Relaxed surfaces of Ba2CuO3 (Immm)

Miller indices refer to the conventional cell with roughly a = 3.8 Å, b = 4.1 Å, c = 13.1 Å. A slab's termination, or an adsorbate's site, needn't be the most stable one. Unless it was free, the lattice is the bulk crystal's, which may come from another functional.

A (001) slab (8 Ba, 4 Cu and 12 O atoms), relaxed in r2SCAN:
24
Lattice="3.802 0 0 0 8.213 0 0 0 26.187" pbc="T T F"
Ba 1.901 2.052 7.896
O 0 4.106 7.919
Ba 1.901 6.159 7.896
O 0 8.212 7.919
Cu 0 0 9.823
O 0 2.053 9.794
Cu 0 4.106 9.823
O 0 6.159 9.794
Ba 1.901 2.053 11.726
Ba 1.901 6.16 11.726
O 0 0 11.755
O 0 4.106 11.755
O 1.901 2.053 14.432
O 1.901 6.16 14.432
Ba 0 0 14.461
Ba 0 4.106 14.461
O 1.901 0 16.393
Cu 1.901 2.054 16.364
O 1.901 4.107 16.393
Cu 1.901 6.16 16.364
Ba 0 0.001 18.291
O 1.901 2.054 18.268
Ba 0 4.108 18.291
O 1.901 6.161 18.268

A (110) slab (16 Ba, 8 Cu and 24 O atoms), relaxed in r2SCAN:
48
Lattice="7.1155 0 0 -2.7141 10.2909 0 0 0 26.9595" pbc="T T F"
O 0.485 1.21 8.368
Ba 5.377 0.824 9.245
Ba -0.9 9.664 9.241
Ba 4.067 4.426 9.32
Ba 0.41 6.038 9.311
O 2.856 1.903 9.434
Cu 1.09 2.629 9.357
O -0.677 3.411 9.448
O 5.045 6.914 9.376
Cu 3.36 7.701 9.385
O 1.635 8.356 9.353
O 1.698 4.022 10.463
O 4.02 9.373 10.808
Cu 0.165 0.368 12.048
O 5.516 1.115 12.045
O 4.102 4.747 11.991
Cu 2.355 5.512 11.983
O 0.602 6.259 11.984
O -0.789 9.91 12.033
Ba 2.998 2.194 12.097
Ba -0.458 3.685 12.113
Ba -1.933 7.341 12.081
Ba 1.713 8.814 12.053
O 0.711 1.632 13.338
O 3.014 7.075 13.621
Ba 4.182 5.022 14.847
Ba 5.657 1.366 14.878
Ba 0.726 6.513 14.863
O -1.792 7.592 14.915
Cu 3.559 8.339 14.911
O 1.799 9.088 14.927
Ba -0.703 10.184 14.907
O 3.122 2.448 14.975
Cu 1.369 3.195 14.976
O -0.378 3.961 14.969
O 4.105 9.625 16.152
O 2.026 4.686 16.496
O 4.401 5.296 17.512
O 0.868 6.804 17.526
O 2.089 0.351 17.607
Cu 0.364 1.006 17.575
O 5.794 1.793 17.583
Ba 3.314 2.669 17.649
Ba -0.343 4.281 17.64
Cu 2.634 6.078 17.602
Ba -1.653 7.883 17.714
Ba 1.91 9.334 17.719
O 3.239 7.497 18.592
